Relaxed surfaces of Zr6CuSn2 (P-62m)

Miller indices refer to the conventional cell with roughly a = 7.8 Å, c = 3.7 Å. A slab's termination, or an adsorbate's site, needn't be the most stable one. Unless it was free, the lattice is the bulk crystal's, which may come from another functional.

A (11-20) slab (3 Cu, 6 Sn and 18 Zr atoms), relaxed in r2SCAN+rVV10 with the first 9 atoms held:
27
Lattice="3.6771 0 0 0 13.5362 0 0 0 25.7046" pbc="T T F"
Zr 0 6.768 11.408
Zr 1.839 4.068 11.775
Zr 1.839 9.468 11.775
Zr 1.839 0 12.544
Sn 0 2.256 13.334
Cu 1.839 6.768 13.334
Sn 0 11.28 13.334
Zr 0 5.1 14.297
Zr 0 8.436 14.297
Zr 0 0 7.479
Zr 1.839 2.492 8.097
Zr 1.839 11.044 8.097
Zr 1.839 6.768 8.957
Sn 0 4.503 9.343
Sn 0 9.033 9.343
Cu 1.839 0 9.436
Zr 0 1.648 10.426
Zr 0 11.888 10.426
Zr 0 0 15.316
Zr 1.839 2.678 15.677
Zr 1.839 10.858 15.677
Zr 1.839 6.768 16.439
Cu 1.839 0 17.283
Sn 0 4.523 17.307
Sn 0 9.013 17.307
Zr 0 1.672 18.043
Zr 0 11.864 18.043

A (11-21) slab (4 Cu, 8 Sn and 24 Zr atoms), relaxed in r2SCAN+rVV10 with the first 18 atoms held:
36
Lattice="8.637 0 0 -1.9702 8.4093 0 0 0 24.3914" pbc="T T F"
Sn 6.667 4.778 10.178
Sn 3.131 7.581 10.178
Zr 5.17 2.174 10.448
Zr 0.938 5.529 10.448
Zr 2.437 0.389 10.838
Zr -0.177 2.461 10.838
Zr 6.039 7.617 10.976
Cu 2.348 2.962 11.517
Zr 4.003 5.049 11.536
Sn 6.667 1.146 12.856
Sn -0.405 6.752 12.856
Zr 6.735 4.149 13.126
Zr 2.503 7.504 13.126
Zr 4.003 2.363 13.516
Zr 1.388 4.436 13.516
Zr 0.938 1.183 13.654
Cu 3.914 4.937 14.195
Zr 5.568 7.023 14.214
Sn 5.13 2.736 7.373
Sn 1.493 5.619 7.373
Zr 3.589 0.187 7.939
Zr -0.637 3.538 7.939
Zr 6.911 0.495 8.24
Zr -1.095 6.842 8.24
Zr 4.426 5.583 8.373
Cu 0.822 1.037 8.719
Zr 2.508 3.163 8.812
Zr 5.934 0.992 15.609
Zr -0.387 6.004 15.609
Sn 3.083 0.266 15.767
Sn -0.444 3.062 15.767
Zr 2.491 3.142 16.108
Zr 5.506 4.203 16.063
Zr 2.837 6.32 16.063
Zr 0.3 0.378 16.634
Cu 5.38 6.786 16.777

A (10-10) slab (2 Cu, 4 Sn and 12 Zr atoms), relaxed in r2SCAN+rVV10 with the first 7 atoms held:
18
Lattice="3.6771 0 0 0 7.8152 0 0 0 27.9484" pbc="T T F"
Cu 1.839 0 12.012
Zr 0 1.926 12.012
Zr 1.839 4.697 12.012
Zr 0 6.852 13.68
Sn 0 3.908 14.268
Zr 1.839 1.559 14.712
Zr 1.839 5.467 16.08
Sn 0 0.002 7.492
Zr 1.839 5.68 8.181
Zr 1.839 1.51 9.314
Sn 0 3.874 9.688
Zr 0 6.852 10.386
Sn 0 7.792 16.472
Zr 0 2.953 17.11
Zr 1.839 0.82 18.644
Cu 1.839 3.91 18.835
Zr 0 5.872 18.763
Zr 0 2.702 20.219

A (20-21) slab (10 Cu, 20 Sn and 60 Zr atoms), relaxed in r2SCAN+rVV10 with the first 28 atoms held:
90
Lattice="10.7313 0 0 5.0399 14.5573 0 0 0 27.4503" pbc="T T F"
Sn 10.406 4.068 11.65
Zr 7.435 4.581 11.738
Sn 7.56 11.347 11.65
Zr 4.59 11.86 11.738
Zr 4.338 3.765 12.48
Zr 12.224 11.043 12.48
Zr 1.509 2.264 13.222
Zr 9.395 9.543 13.222
Sn 7.56 7.151 13.31
Sn 15.446 14.43 13.31
Zr 4.338 0.662 13.708
Cu 6.3 2.463 13.725
Zr 8.963 2.47 13.743
Zr 4.59 6.838 13.725
Zr 12.224 7.941 13.708
Cu 3.454 9.742 13.725
Zr 6.117 9.749 13.743
Zr 12.475 14.116 13.725
Sn 2.194 5.053 14.14
Sn 10.08 12.332 14.14
Zr 9.955 5.566 14.228
Zr 7.11 12.845 14.228
Zr 6.858 4.75 14.97
Zr 14.744 12.028 14.97
Zr 4.029 3.249 15.712
Zr 11.915 10.528 15.712
Sn 2.194 0.858 15.8
Sn 10.08 8.136 15.8
Zr 10.209 1.822 7.769
Sn 2.483 5.132 8.143
Sn 10.359 12.436 8.151
Zr 7.234 0.246 8.49
Zr 4.315 7.512 8.506
Cu 1.284 0.303 8.754
Cu 9.188 7.741 8.752
Zr 14.972 13.29 8.78
Zr 3.962 0.436 8.873
Sn 7.778 3.147 8.889
Zr 10.301 4.863 8.899
Zr 7.183 6.057 8.901
Zr 11.987 7.738 8.897
Zr 7.401 12.231 8.902
Sn 4.975 10.419 8.951
Zr 4.848 3.682 9.346
Zr 12.745 10.981 9.339
Zr 1.716 2.777 9.833
Zr 9.702 10.124 9.957
Zr 9.616 1.332 10.691
Zr 6.764 8.609 10.693
Sn 5.038 6.161 10.914
Sn 12.933 13.451 10.922
Zr 9.645 6.958 11.131
Cu 3.688 1.537 11.224
Zr 6.356 1.507 11.187
Zr 2.082 5.82 11.188
Zr 3.552 8.792 11.197
Cu 11.586 8.777 11.249
Zr 9.97 13.1 11.201
Zr 6.87 14.244 11.241
Cu 8.883 3.532 16.195
Zr 4.032 8.978 16.249
Zr 8.606 10.729 16.197
Cu 5.985 10.818 16.226
Zr 9.975 0.516 16.25
Zr 6.896 1.718 16.267
Zr 11.536 3.502 16.322
Zr 7.115 7.782 16.258
Sn 4.713 6.037 16.535
Sn 12.596 13.316 16.531
Zr 12.523 6.666 16.751
Zr 9.665 13.93 16.753
Zr 9.369 5.786 17.501
Zr 6.586 13.076 17.617
Zr 6.527 4.359 18.121
Zr 14.415 11.607 18.092
Zr 9.286 2.486 18.531
Zr 3.204 4.509 18.549
Zr 9.614 8.909 18.541
Sn 12.626 9.199 18.504
Zr 1.709 1.501 18.558
Sn 4.729 1.964 18.56
Zr 6.534 9.823 18.581
Cu 11.329 4.363 18.717
Cu 8.609 11.551 18.677
Zr 11.21 11.813 18.674
Zr 4.37 7.527 18.941
Zr 7.088 0.195 18.97
Sn 7.326 7.045 19.297
Sn 15.145 14.277 19.309
Zr 8.895 13.889 19.672

A (10-11) slab (4 Cu, 8 Sn and 24 Zr atoms), relaxed in r2SCAN+rVV10 with the first 14 atoms held:
36
Lattice="7.8152 0 0 3.9076 7.7025 0 0 0 27.5978" pbc="T T F"
Zr 0.963 0.29 11.527
Sn 7.815 7.476 11.808
Zr 3.118 2.633 12.347
Cu 7.815 2.633 12.347
Sn 3.908 5.493 12.885
Zr 8.778 4.977 13.166
Zr 6.256 0.26 13.636
Zr 5.889 3.511 13.962
Zr 6.256 6.761 14.289
Zr 8.778 2.045 14.759
Sn 3.908 1.529 15.039
Zr 3.118 4.389 15.578
Cu 7.815 4.389 15.578
Sn 3.908 7.249 16.116
Zr 5.95 0.151 7.942
Zr 6.276 3.221 8.117
Sn 7.807 5.705 8.325
Zr 4.89 6.324 8.539
Cu 8.062 1.025 9.017
Zr 3.231 0.859 9.235
Sn 3.799 3.739 9.484
Zr 8.757 3.308 9.959
Zr 10.104 6.201 10.405
Zr 5.902 1.734 10.714
Zr 6.211 5.012 10.958
Zr 8.769 6.752 16.49
Zr 6.191 1.987 16.958
Zr 5.866 5.208 17.137
Zr 2.338 0.779 17.508
Zr 8.774 3.65 17.918
Sn 3.831 3.28 18.465
Zr 3.161 6.189 18.674
Cu 7.819 6.011 18.848
Zr 4.945 0.641 19.418
Sn 7.86 1.236 19.503
Zr 6.406 3.76 19.691

A (21-30) slab (5 Cu, 10 Sn and 30 Zr atoms), relaxed in r2SCAN+rVV10 with the first 18 atoms held:
45
Lattice="3.6771 0 0 0 20.677 0 0 0 28.5348" pbc="T T F"
Cu 1.839 7.385 12.099
Zr 1.839 0.589 12.603
Zr 1.839 17.126 12.616
Zr 0 9.205 12.73
Zr 0 14.405 12.766
Sn 0 2.954 12.952
Zr 0 5.928 13.36
Zr 1.839 11.823 13.637
Sn 0 19.2 13.805
Cu 1.839 14.769 14.657
Zr 1.839 3.834 15.174
Zr 1.839 7.974 15.161
Zr 0 1.113 15.324
Zr 0 16.589 15.288
Sn 0 10.338 15.51
Zr 0 13.313 15.919
Zr 1.839 19.208 16.195
Sn 0 5.908 16.363
Zr 0 20.352 7.649
Zr 1.839 2.248 7.732
Sn 0 4.481 8.637
Zr 1.839 17.99 8.722
Cu 1.839 0.025 9.557
Zr 0 1.816 10.208
Zr 0 7.039 10.218
Zr 1.839 9.685 10.294
Sn 0 16.248 10.313
Zr 1.839 13.959 10.351
Zr 0 19.257 10.831
Zr 1.839 4.441 11.1
Sn 0 11.832 11.176
Cu 1.839 1.436 17.213
Zr 1.839 11.202 17.729
Zr 1.839 15.36 17.714
Zr 0 3.288 17.832
Zr 0 8.504 17.877
Sn 0 17.725 18.132
Zr 0 0.049 18.503
Zr 1.839 5.946 18.745
Sn 0 13.322 18.981
Cu 1.839 8.886 19.804
Zr 1.839 2.202 20.071
Zr 0 10.665 20.243
Sn 0 4.485 20.731
Zr 0 7.406 20.878

A (21-31) slab (5 Cu, 10 Sn and 30 Zr atoms), relaxed in r2SCAN+rVV10 with the first 17 atoms held:
45
Lattice="8.637 0 0 -0.4047 10.7237 0 0 0 24.6619" pbc="T T F"
Zr 2.437 1.21 10.423
Cu 2.348 3.871 10.438
Sn 8.232 7.876 10.788
Zr 8.009 0.101 10.851
Zr 2.503 8.671 10.862
Zr 6.735 5.422 11.7
Zr 1.388 5.798 12.005
Zr 5.568 8.477 12.035
Sn 6.667 2.447 12.188
Zr 4.003 3.791 12.523
Cu 3.914 6.452 12.538
Sn 1.161 10.457 12.888
Zr 4.473 0.528 12.962
Zr 0.938 2.682 12.951
Zr 8.301 8.003 13.8
Zr 7.538 0.334 14.135
Zr 2.954 8.379 14.105
Zr 3.563 0.236 7.784
Sn 3.066 7.926 7.852
Zr 6.99 0.728 7.991
Zr 2.645 3.44 8.014
Cu 0.989 1.238 8.223
Zr 0.469 9.341 8.366
Sn 6.643 5.226 8.543
Zr 6.006 8.24 8.816
Zr 0.894 6.091 8.881
Zr 5.166 2.72 9.586
Zr 8.427 3.16 9.761
Zr 4.021 5.895 9.822
Sn 4.72 10.532 10.136
Sn 8.28 5.025 14.217
Zr 5.579 6.345 14.596
Cu 5.485 9.023 14.57
Zr 6.064 3.157 15.008
Zr 2.51 5.356 15.066
Sn 3.136 2.358 15.21
Zr 1.181 10.442 15.748
Zr 0.308 2.773 16.049
Zr 4.83 0.042 16.086
Cu 7.42 0.708 16.647
Sn 1.084 7.57 16.601
Zr 7.012 8.66 16.589
Zr 7.48 5.567 16.898
Zr 3.982 7.631 16.923
Sn 4.665 4.785 17.138
